Relaxed structures from a DFT study of these cases:
- an O vacancy with added S near the interface of amorphous HfO2 on amorphous In3GaZn2O8
- an O vacancy near the interface of amorphous HfO2 on amorphous In3GaZn2O8

They can include metastable forms and reference structures, such as a clean host or a free molecule. Learned potentials proposed many of the starting structures, and made any amorphous part.

A periodic cell (Ga10Hf40In30O159SZn20, charge +4), relaxed in r2SCAN:
260
Lattice="11 0 0 0 11 0 0 0 26.6804" pbc="T T T"
O 7.88 0.943 0.062
O 4.346 5.727 0.341
In 1.738 9.265 0.264
O 5.091 0.013 0.546
Ga 0.846 4.103 0.756
O 3.47 8.249 0.753
O 10.529 5.421 0.914
In 9.642 1.841 0.964
Zn 5.054 1.904 1.051
O 0.399 7.81 1.153
O 6.992 5.332 1.444
Zn 6.939 7.427 1.456
O 7.453 9.603 1.498
O 8.87 7.354 1.617
In 9.68 9.411 1.801
O 0.589 2.633 1.919
O 0.759 10.218 1.935
In 1.893 0.969 2.031
O 1.943 5.036 2.042
In 4.852 9.495 1.968
Zn 7.215 0.431 2.107
In 3.68 6.489 2.127
In 8.896 5.266 2.311
O 3.585 2.176 2.385
Ga 0.754 6.474 2.417
O 9.232 0.41 2.497
O 6.395 2.257 2.54
Zn 5.946 4.123 2.483
O 9.136 3.204 2.744
O 5.41 7.608 2.778
O 3.189 10.436 2.985
Zn 3.036 3.778 3.302
O 2.148 7.319 3.335
O 4.606 5.005 3.515
O 5.89 10.704 3.496
O 10.539 5.888 3.671
In 1.611 9.248 3.733
Zn 4.383 0.906 3.752
Zn 7.8 2.322 3.915
In 0.004 3.428 3.92
O 10.335 9.111 3.886
O 0.769 1.301 4.206
O 7.92 5.652 4.196
In 10.054 0.14 4.543
In 5.843 6.594 4.644
In 9.312 7.397 4.656
O 1.886 3.782 4.873
O 8.115 0.678 4.998
O 7.347 8.086 4.96
In 6.738 9.969 5.316
O 3.693 1.491 5.406
O 7.17 3.063 5.622
O 9.85 3.666 5.626
O 3.965 6.925 5.734
Ga 8.174 4.655 5.766
O 1.955 9.235 5.788
In 1.695 1.568 6.118
In 2.714 5.272 6.107
O 6.348 5.42 6.307
O 4.818 9.794 6.316
O 10.861 0.222 6.544
O 9.999 8.139 6.478
Ga 3.49 8.508 6.509
Zn 5.577 3.534 6.586
Ga 4.363 0.522 6.826
Zn 0.423 9.348 6.949
In 7.748 1.454 7.001
O 1.058 5.673 7.24
O 7.471 10.411 7.243
O 3.913 4.047 7.255
O 8.891 5.515 7.282
O 5.667 1.645 7.459
In 10.626 4.122 7.602
O 2.813 0.533 7.798
Ga 9.203 7.261 7.822
O 0.987 2.481 7.919
O 9.207 2.366 8.1
Zn 6.724 6.031 8.093
O 3.032 8.192 8.341
In 10.556 0.742 8.582
O 6.619 4.053 8.643
Zn 1.419 6.869 8.674
O 7.62 7.677 8.657
O 0.65 9.775 8.911
In 7.082 9.725 9.131
In 4.638 4.404 9.217
O 10.459 7.197 9.195
Zn 2.265 2.191 9.341
In 2.78 10.1 9.357
Zn 5.508 1.368 9.499
O 2.947 5.481 9.65
O 4.989 10.456 9.599
O 10.176 4.41 9.688
O 5.513 6.386 9.697
O 9.124 10.164 9.706
O 7.368 1.262 9.839
In 8.213 3.345 9.771
O 4.121 2.573 10.008
Ga 10.422 8.884 10.154
In 3.799 7.348 10.275
O 10.617 1.292 10.575
O 2.354 0.63 10.676
Ga 9.762 5.969 10.677
O 1.541 7.276 10.712
O 8.001 5.281 11.078
In 6.956 7.071 11.16
O 9.132 7.689 11.246
O 6.593 9.109 11.156
In 8.701 0.613 11.321
O 1.798 3.149 11.273
In 1.704 5.194 11.268
O 3.436 9.086 11.374
Ga 5.064 10.087 11.597
O 8.712 2.756 11.79
Zn 0.877 0.265 11.852
O 0.098 9.469 11.856
In 3.484 1.941 12
In 10.795 2.991 11.981
O 10.754 5.227 12.139
O 5.299 0.857 12.26
O 5.225 6.797 12.497
In 1.589 8.118 12.62
O 4.713 3.751 12.668
Zn 8.099 4.35 12.787
O 2.46 6.025 13.059
In 9.316 8.66 13.093
O 8.385 10.573 13.083
O 10.733 1.189 13.163
Ga 4.214 5.49 13.279
O 2.421 0.85 13.521
S 6.16 3.396 13.464
O 5.126 9.846 13.634
O 10.886 7.436 13.775
O 7.724 7.568 13.889
O 0.819 3.607 13.981
Zn 5.866 8.056 13.954
Hf 6.076 0.553 14.315
Hf 0.037 5.497 14.336
Zn 3.27 10.269 14.346
O 9.112 4.582 14.367
O 2.47 8.489 14.458
Zn 9.505 0.52 14.561
Hf 0.968 1.757 14.828
O 4.26 5.325 15.107
O 4.87 1.889 15.323
O 7.807 0.474 15.386
O 0.272 10.757 15.402
Zn 8.168 6.671 15.512
O 10.107 2.18 15.65
Hf 3.141 7.081 15.681
O 4.973 7.943 15.688
O 1.482 5.868 15.823
Hf 5.53 3.908 15.998
O 9.949 5.927 16.145
O 5.607 10.692 16.154
O 2.25 2.188 16.31
O 2.879 10.55 16.261
O 7.304 2.847 16.389
Hf 9.142 3.831 16.361
O 6.792 5.45 16.358
Hf 1.105 9.729 16.878
Hf 4.095 0.959 17
O 7.615 7.935 17.038
Hf 5.795 8.938 17.236
Hf 7.71 0.974 17.355
O 2.402 7.922 17.36
O 10.684 8.225 17.438
O 4.283 3.547 17.474
O 0.049 4.055 17.493
Hf 0.463 6.292 17.603
O 9.434 10.713 17.687
Hf 1.99 3.309 17.931
O 8.597 4.71 18.123
O 5.852 1.318 18.304
O 9.099 2.115 18.303
Hf 7.039 6.035 18.336
O 5.217 7.437 18.446
Hf 8.954 8.837 18.396
O 4.407 10.017 18.496
O 7.154 10.075 18.515
O 1.166 10.727 18.569
O 3.253 1.827 18.742
O 2.031 5.213 18.69
O 0.787 2.203 19.178
O 5.936 4.774 19.242
Hf 10.358 0.616 19.325
Hf 9.992 3.718 19.43
Hf 5.135 3.002 19.495
O 10.602 5.895 19.483
O 8.264 7.217 19.515
Hf 3.554 8.233 19.462
O 1.464 7.802 19.844
O 9.93 9.531 20.047
Hf 5.84 10.777 20.074
Hf 2.394 0.734 20.226
O 6.733 2.421 20.537
Hf 1.471 5.84 20.641
O 3.592 6.584 20.625
O 8.588 4.548 20.652
O 4.442 1.079 20.786
O 9.703 2.027 20.754
O 2.647 9.79 20.815
O 4.996 9.096 20.901
O 0.518 0.251 21.082
O 4.209 3.727 21.145
O 0.367 4.065 21.074
Hf 9.242 6.356 21.16
Hf 0.633 9.113 21.261
O 7.28 10.662 21.401
O 2.219 1.997 21.807
O 0.047 7.011 21.89
Hf 7.489 3.471 21.994
Hf 0.214 2.22 22.145
O 8.004 7.633 22.119
Hf 4.365 5.536 22.218
O 6.382 5.196 22.378
O 2.229 5.67 22.525
Hf 3.854 9.175 22.648
Hf 4.112 2.196 22.694
Hf 8.163 9.549 22.703
O 10.172 9.417 22.849
O 1.921 8.595 22.871
O 8.829 5.339 23.063
O 4.15 0.072 23.159
O 6.174 2.388 23.285
O 8.886 2.619 23.321
O 4.763 7.394 23.271
O 4.013 4.096 23.627
O 0.556 0.712 23.768
Hf 7.246 6.575 23.802
Hf 1.341 6.872 23.843
O 0.419 3.3 23.861
O 7.232 8.644 24.292
O 8.574 10.933 24.316
O 3.214 1.889 24.607
Hf 9.7 4.233 24.588
Hf 7.479 1.738 24.721
Hf 10.485 10.269 24.729
O 6.117 0.2 24.944
O 10.921 5.926 24.915
O 3.737 9.217 24.894
O 5.749 5.813 25.005
O 2.798 6.315 25.069
Hf 4.114 0.148 25.292
Hf 1.162 1.915 25.3
O 0.567 8.514 25.271
O 8.416 6.248 25.489
O 8.048 3.503 25.568
Hf 3.859 4.306 25.6
Hf 4.475 7.384 25.609
Hf 7.267 9.878 26.063
O 10.596 3.139 26.225
O 9.276 9.153 26.238
O 10.835 0.574 26.253
O 5.329 3.138 26.312
O 2.17 3.532 26.306
Zn 6.751 4.717 26.318
Hf 10.041 7.134 26.353
O 2.387 0.328 26.533
O 6.033 8.299 26.605

A periodic cell (Ga10Hf40In30O159SZn20, charge +4), relaxed in r2SCAN:
260
Lattice="11 0 0 0 11 0 0 0 26.6804" pbc="T T T"
O 7.881 0.927 0.043
O 4.343 5.737 0.341
In 1.708 9.249 0.262
O 5.061 0.014 0.534
Ga 0.833 4.09 0.745
O 3.452 8.253 0.735
O 10.49 5.396 0.91
In 9.632 1.833 0.962
Zn 5.008 1.891 1.065
O 0.363 7.8 1.148
O 6.997 5.335 1.431
Zn 6.913 7.422 1.46
O 7.414 9.6 1.494
O 8.839 7.34 1.627
In 9.648 9.382 1.787
O 0.569 2.623 1.922
O 0.711 10.22 1.916
In 1.871 0.963 2.001
O 1.929 5.057 1.988
In 4.816 9.499 1.957
Zn 7.178 0.44 2.097
In 3.648 6.503 2.12
In 8.876 5.239 2.346
O 3.557 2.17 2.414
Zn 5.906 4.123 2.41
Ga 0.722 6.459 2.415
O 9.188 0.383 2.464
O 6.399 2.27 2.508
O 9.12 3.179 2.784
O 5.381 7.614 2.763
O 3.135 10.427 2.96
Zn 3.018 3.804 3.29
O 2.105 7.335 3.311
O 4.605 5.011 3.473
O 5.819 10.729 3.472
O 10.494 5.9 3.666
In 1.54 9.25 3.711
Zn 4.278 0.877 3.805
O 10.267 9.091 3.888
Zn 7.707 2.392 3.961
In 0.002 3.386 3.967
O 0.694 1.269 4.234
O 7.88 5.608 4.257
In 9.942 0.127 4.496
In 5.783 6.565 4.647
In 9.24 7.38 4.649
O 1.861 3.938 4.8
O 7.28 8.074 4.907
O 8.009 0.695 4.961
In 6.653 9.948 5.274
O 3.539 1.388 5.463
O 7.094 3.086 5.718
O 9.827 3.658 5.651
O 3.874 6.929 5.658
Ga 8.144 4.638 5.849
O 1.878 9.341 5.762
In 1.569 1.147 6.178
In 2.662 5.28 6.165
O 4.76 9.748 6.283
O 6.293 5.463 6.381
O 10.677 0.045 6.5
O 9.928 7.924 6.528
Ga 3.387 8.492 6.498
Zn 5.548 3.596 6.846
Ga 4.298 0.448 6.864
In 7.68 1.398 6.987
Zn 0.332 9.17 6.95
O 7.435 10.344 7.196
O 5.595 1.619 7.42
O 3.877 4.23 7.47
O 8.827 5.313 7.453
O 1.102 5.536 7.477
In 10.645 3.985 7.636
O 2.783 0.326 7.883
O 0.905 2.255 7.888
Ga 9.163 7.063 7.915
O 9.14 2.316 8.093
Zn 6.402 6.075 8.181
O 2.9 8.085 8.241
In 10.404 0.579 8.546
O 6.357 4.089 8.786
O 7.564 7.563 8.751
O 0.559 9.754 8.836
Zn 1.523 6.737 8.967
In 7.064 9.691 9.102
O 10.461 7.045 9.236
Zn 2.232 1.897 9.262
Zn 5.463 1.307 9.437
In 4.342 4.469 9.543
In 2.703 9.783 9.48
O 5.002 10.374 9.607
O 7.329 1.17 9.687
In 8.072 3.394 9.674
O 10.144 4.269 9.737
O 9.104 10.043 9.714
O 4.036 2.451 9.874
O 5.326 6.419 9.85
O 2.68 5.643 10.238
Ga 10.561 8.822 10.23
O 10.556 1.139 10.532
O 2.354 0.448 10.689
Ga 9.895 5.942 10.719
O 1.357 7.971 10.674
In 7.07 7.09 11.007
O 8.102 5.294 11.082
In 3.82 7.168 11.135
In 8.599 0.56 11.239
O 1.733 2.961 11.166
O 6.704 9.125 11.205
O 9.237 7.686 11.311
In 10.701 3.027 11.466
O 8.622 2.715 11.63
O 3.561 9.132 11.594
Ga 5.165 10.115 11.579
Zn 0.886 0.407 11.914
In 3.57 1.93 11.906
O 4.037 4.091 12.111
In 2.028 4.797 12.13
O 10.904 9.699 12.069
O 5.403 0.886 12.226
O 10.869 5.215 12.17
O 5.479 6.734 12.574
Zn 8.324 4.308 12.756
In 1.381 8.301 12.758
O 10.788 1.522 13.119
In 9.199 8.798 13.097
O 8.221 10.767 13.103
O 2.663 6.578 13.172
Ga 4.988 5.106 13.288
O 2.485 0.918 13.463
S 6.469 3.384 13.522
O 5.228 9.904 13.68
O 10.748 7.466 13.855
O 1.213 3.897 13.971
O 7.764 7.714 14.048
Zn 5.914 8.097 13.989
Hf 6.293 0.545 14.274
Zn 3.357 10.337 14.299
O 9.159 4.61 14.418
Hf 10.981 5.571 14.415
Zn 9.656 0.696 14.535
Hf 1.134 1.986 14.71
O 2.22 8.745 14.654
O 4.36 5.279 15.015
O 5.016 1.906 15.257
O 7.998 0.559 15.417
Hf 3.13 7.026 15.371
O 0.386 10.952 15.357
O 10.311 2.423 15.57
Zn 8.266 6.727 15.57
O 4.903 7.978 15.653
O 1.49 5.907 15.833
Hf 5.651 3.884 15.979
O 3.051 10.642 16.238
O 5.829 10.761 16.196
O 2.364 2.277 16.265
O 9.975 5.947 16.259
O 6.91 5.431 16.364
O 7.363 2.843 16.518
Hf 9.169 3.866 16.461
Hf 1.268 9.734 16.673
Hf 4.228 1.058 16.957
O 7.612 7.938 17.049
Hf 5.788 8.943 17.206
O 2.47 7.841 17.273
Hf 7.736 0.927 17.366
O 10.763 8.292 17.367
O 4.428 3.486 17.458
O 0.12 4.08 17.548
Hf 0.639 6.421 17.666
O 9.435 10.704 17.676
Hf 2.031 3.313 17.926
O 9.237 2.121 18.207
O 8.62 4.699 18.23
Hf 7.035 6.072 18.34
O 5.894 1.279 18.355
O 5.275 7.397 18.433
Hf 9.012 8.821 18.351
O 4.442 9.95 18.488
O 7.185 10.023 18.534
O 1.25 10.686 18.454
O 3.317 1.829 18.714
O 2.136 5.197 18.719
O 0.875 2.157 19.149
Hf 10.465 0.576 19.237
O 5.989 4.775 19.281
Hf 10.071 3.686 19.445
Hf 3.558 8.166 19.381
Hf 5.183 2.979 19.499
O 10.652 5.868 19.489
O 8.312 7.199 19.499
O 1.454 7.723 19.73
O 9.988 9.492 19.999
Hf 2.465 0.671 20.149
Hf 5.874 10.702 20.063
O 6.803 2.459 20.531
O 9.795 1.954 20.699
O 8.699 4.492 20.725
Hf 1.505 5.787 20.653
O 3.595 6.587 20.653
O 2.681 9.703 20.739
O 4.5 1.052 20.763
O 5.039 9.043 20.894
O 0.598 0.185 21.019
O 4.238 3.706 21.147
O 0.464 4.001 21.054
Hf 9.267 6.344 21.144
Hf 0.665 9.07 21.208
O 7.31 10.669 21.398
O 2.268 1.927 21.757
O 0.074 6.982 21.875
Hf 7.493 3.497 22.024
Hf 0.279 2.143 22.106
O 8.021 7.617 22.105
Hf 4.369 5.509 22.232
O 6.386 5.206 22.372
O 2.239 5.64 22.546
Hf 3.877 9.131 22.607
Hf 4.128 2.156 22.68
Hf 8.185 9.533 22.678
O 1.937 8.562 22.832
O 10.196 9.408 22.809
O 4.168 0.029 23.13
O 8.822 5.336 23.085
O 6.182 2.368 23.278
O 8.887 2.596 23.304
O 4.784 7.37 23.277
O 4.023 4.059 23.633
O 0.583 0.672 23.742
O 0.427 3.25 23.828
Hf 7.237 6.581 23.797
Hf 1.339 6.864 23.841
O 7.24 8.643 24.27
O 8.585 10.911 24.297
O 3.212 1.841 24.582
Hf 9.719 4.189 24.558
Hf 7.493 1.709 24.704
Hf 10.493 10.245 24.704
O 6.116 0.183 24.936
O 10.911 5.903 24.903
O 3.725 9.189 24.871
O 5.741 5.791 24.998
O 2.793 6.297 25.068
Hf 4.108 0.111 25.271
Hf 1.168 1.89 25.284
O 0.565 8.492 25.253
O 8.053 3.484 25.543
O 8.382 6.262 25.499
Hf 3.856 4.307 25.606
Hf 4.47 7.375 25.602
Hf 7.271 9.861 26.046
O 10.825 0.562 26.223
O 10.601 3.12 26.211
O 9.272 9.134 26.231
O 2.169 3.502 26.299
Zn 6.775 4.715 26.299
Hf 10.02 7.099 26.348
O 5.313 3.156 26.357
O 2.373 0.306 26.521
O 6.033 8.288 26.581

A periodic cell (Ga10Hf40In30O159SZn20, charge +3, net moment 1 μB), relaxed in r2SCAN:
260
Lattice="11 0 0 0 11 0 0 0 26.6804" pbc="T T T"
O 7.885 0.952 0.054
O 4.347 5.729 0.343
In 1.743 9.264 0.264
O 5.095 0.012 0.546
Ga 0.849 4.101 0.757
O 3.474 8.25 0.757
O 10.535 5.42 0.918
In 9.641 1.841 0.964
Zn 5.072 1.902 1.06
O 0.409 7.807 1.151
O 6.994 5.322 1.447
Zn 6.938 7.414 1.45
O 7.459 9.614 1.497
O 8.874 7.352 1.618
In 9.678 9.411 1.802
O 0.596 2.628 1.918
O 0.759 10.216 1.932
In 1.9 0.964 2.03
O 1.948 5.033 2.043
In 4.865 9.495 1.972
Zn 7.225 0.43 2.138
In 3.684 6.489 2.13
In 8.898 5.265 2.31
O 3.592 2.172 2.389
Ga 0.757 6.471 2.415
O 9.24 0.413 2.501
O 6.404 2.261 2.547
Zn 5.953 4.122 2.499
O 9.145 3.203 2.744
O 5.413 7.605 2.781
O 3.191 10.43 2.982
Zn 3.044 3.775 3.304
O 2.149 7.316 3.336
O 4.608 5.007 3.521
O 5.891 10.7 3.509
O 10.542 5.886 3.67
In 1.614 9.245 3.732
Zn 4.38 0.898 3.763
Zn 7.812 2.324 3.923
In 0.016 3.423 3.918
O 10.338 9.111 3.883
O 0.776 1.296 4.209
O 7.92 5.644 4.197
In 10.057 0.139 4.545
In 5.848 6.592 4.649
In 9.315 7.395 4.648
O 1.895 3.786 4.872
O 8.12 0.676 5.005
O 7.353 8.084 4.95
In 6.738 9.964 5.323
O 3.689 1.479 5.416
O 7.172 3.061 5.629
O 9.859 3.658 5.618
O 3.97 6.923 5.737
Ga 8.185 4.647 5.766
O 1.964 9.226 5.787
In 1.695 1.549 6.129
In 2.724 5.267 6.116
O 6.355 5.42 6.317
O 4.82 9.789 6.321
O 10.865 0.208 6.542
O 10.019 8.124 6.465
Ga 3.495 8.502 6.522
Zn 5.594 3.539 6.613
Ga 4.362 0.514 6.84
In 7.737 1.444 7.014
Zn 0.435 9.336 6.953
O 7.461 10.404 7.248
O 3.931 4.059 7.272
O 8.908 5.503 7.273
O 1.072 5.665 7.254
O 5.661 1.647 7.464
In 10.633 4.113 7.6
O 2.809 0.511 7.803
Ga 9.214 7.252 7.807
O 0.994 2.474 7.918
O 9.208 2.365 8.082
Zn 6.729 6.021 8.119
O 3.046 8.183 8.352
In 10.543 0.728 8.575
O 6.624 4.042 8.642
O 7.619 7.677 8.592
Zn 1.435 6.866 8.687
O 0.651 9.76 8.907
In 7.072 9.687 9.133
In 4.649 4.394 9.248
O 10.461 7.183 9.189
Zn 2.249 2.183 9.366
In 2.78 10.091 9.376
Zn 5.51 1.357 9.52
O 4.99 10.449 9.601
O 10.172 4.401 9.681
O 2.964 5.481 9.67
O 5.537 6.372 9.733
O 9.113 10.138 9.693
O 7.375 1.249 9.822
In 8.221 3.323 9.773
O 4.12 2.561 10.017
Ga 10.414 8.867 10.143
In 3.822 7.34 10.309
O 10.595 1.28 10.547
O 2.353 0.622 10.694
Ga 9.745 5.952 10.672
O 1.549 7.272 10.715
O 7.991 5.257 11.081
O 6.561 9.062 11.147
O 9.113 7.669 11.23
In 8.7 0.595 11.319
O 1.79 3.145 11.256
In 1.688 5.188 11.264
In 6.941 7.033 11.263
O 3.433 9.088 11.383
Ga 5.067 10.084 11.607
Zn 0.847 0.24 11.829
O 8.708 2.734 11.787
O 0.088 9.444 11.84
In 3.479 1.929 12.017
In 10.79 2.968 11.967
O 10.741 5.216 12.131
O 5.317 0.856 12.255
O 5.146 6.793 12.508
In 1.58 8.114 12.627
O 4.674 3.756 12.674
Zn 8.085 4.308 12.789
O 2.404 6.012 13.077
In 9.297 8.643 13.075
O 8.393 10.539 13.065
O 10.77 1.198 13.161
Ga 4.155 5.471 13.305
S 6.132 3.423 13.487
O 2.476 0.883 13.578
O 5.127 9.848 13.639
O 10.867 7.438 13.773
O 7.682 7.509 13.823
O 0.845 3.625 13.974
Zn 5.834 8.055 13.96
Hf 6.07 0.568 14.325
Hf 0.041 5.494 14.323
O 9.112 4.58 14.359
Zn 3.264 10.274 14.353
O 2.475 8.484 14.461
Zn 9.543 0.453 14.576
Hf 0.959 1.784 14.821
O 4.233 5.329 15.131
O 7.805 0.514 15.361
O 4.869 1.888 15.361
O 0.282 10.745 15.403
Zn 8.149 6.646 15.478
O 10.133 2.203 15.679
Hf 3.139 7.09 15.706
O 4.976 7.941 15.7
O 1.476 5.884 15.829
Hf 5.521 3.906 16.01
O 9.944 5.924 16.133
O 5.613 10.686 16.163
O 2.248 2.174 16.329
Hf 9.152 3.822 16.348
O 2.884 10.525 16.28
O 7.3 2.863 16.41
O 6.776 5.461 16.358
Hf 1.102 9.73 16.888
Hf 4.087 0.941 17.011
O 7.625 7.939 17.018
Hf 5.804 8.939 17.241
Hf 7.707 0.98 17.334
O 2.415 7.933 17.385
O 10.686 8.219 17.442
O 4.265 3.576 17.494
O 0.053 4.071 17.513
Hf 0.445 6.276 17.6
O 9.439 10.713 17.676
Hf 1.997 3.31 17.935
O 8.608 4.715 18.122
O 5.853 1.322 18.308
O 9.094 2.109 18.315
Hf 7.054 6.025 18.329
Hf 8.956 8.839 18.39
O 5.22 7.444 18.454
O 4.413 10.025 18.507
O 7.16 10.076 18.519
O 1.165 10.73 18.579
O 2.028 5.223 18.696
O 3.258 1.831 18.752
O 0.787 2.204 19.185
O 5.949 4.773 19.247
Hf 10.354 0.621 19.323
Hf 9.985 3.72 19.427
Hf 5.135 3.007 19.493
O 10.6 5.905 19.497
O 8.265 7.223 19.513
Hf 3.557 8.239 19.461
O 1.466 7.81 19.861
O 9.93 9.535 20.045
Hf 5.846 10.79 20.074
Hf 2.391 0.739 20.231
O 6.729 2.415 20.544
Hf 1.47 5.846 20.639
O 3.596 6.591 20.63
O 8.588 4.554 20.66
O 4.441 1.082 20.793
O 9.698 2.031 20.759
O 2.648 9.798 20.823
O 5.001 9.108 20.908
O 0.515 0.257 21.087
O 4.211 3.732 21.147
O 0.366 4.068 21.077
Hf 9.242 6.361 21.16
Hf 0.633 9.12 21.264
O 7.283 10.667 21.407
O 2.219 2.002 21.812
O 0.045 7.015 21.901
Hf 7.489 3.47 21.992
Hf 0.211 2.228 22.141
O 8 7.636 22.12
Hf 4.367 5.541 22.218
O 6.383 5.198 22.382
O 2.231 5.674 22.525
Hf 3.857 9.18 22.647
Hf 4.114 2.2 22.694
Hf 8.162 9.55 22.706
O 1.922 8.601 22.875
O 10.171 9.419 22.851
O 8.833 5.348 23.07
O 4.151 0.076 23.163
O 6.174 2.392 23.29
O 8.889 2.623 23.321
O 4.764 7.398 23.274
O 4.014 4.101 23.628
O 0.558 0.713 23.769
Hf 7.249 6.577 23.806
Hf 1.34 6.876 23.842
O 0.419 3.302 23.864
O 7.235 8.646 24.298
O 8.577 10.936 24.315
O 3.215 1.892 24.608
Hf 9.701 4.239 24.588
Hf 7.484 1.74 24.723
Hf 10.486 10.271 24.73
O 6.119 0.203 24.944
O 10.924 5.929 24.92
O 3.739 9.222 24.899
O 5.751 5.815 25.009
O 2.799 6.32 25.069
Hf 4.117 0.153 25.294
Hf 1.162 1.917 25.299
O 0.569 8.518 25.272
O 8.418 6.252 25.496
O 8.049 3.51 25.564
Hf 3.862 4.308 25.601
Hf 4.477 7.388 25.61
Hf 7.268 9.886 26.072
O 10.597 3.14 26.227
O 9.279 9.155 26.239
O 10.837 0.576 26.253
O 5.326 3.135 26.314
O 2.171 3.535 26.304
Zn 6.748 4.712 26.322
Hf 10.043 7.137 26.358
O 2.389 0.331 26.535
O 6.033 8.302 26.609
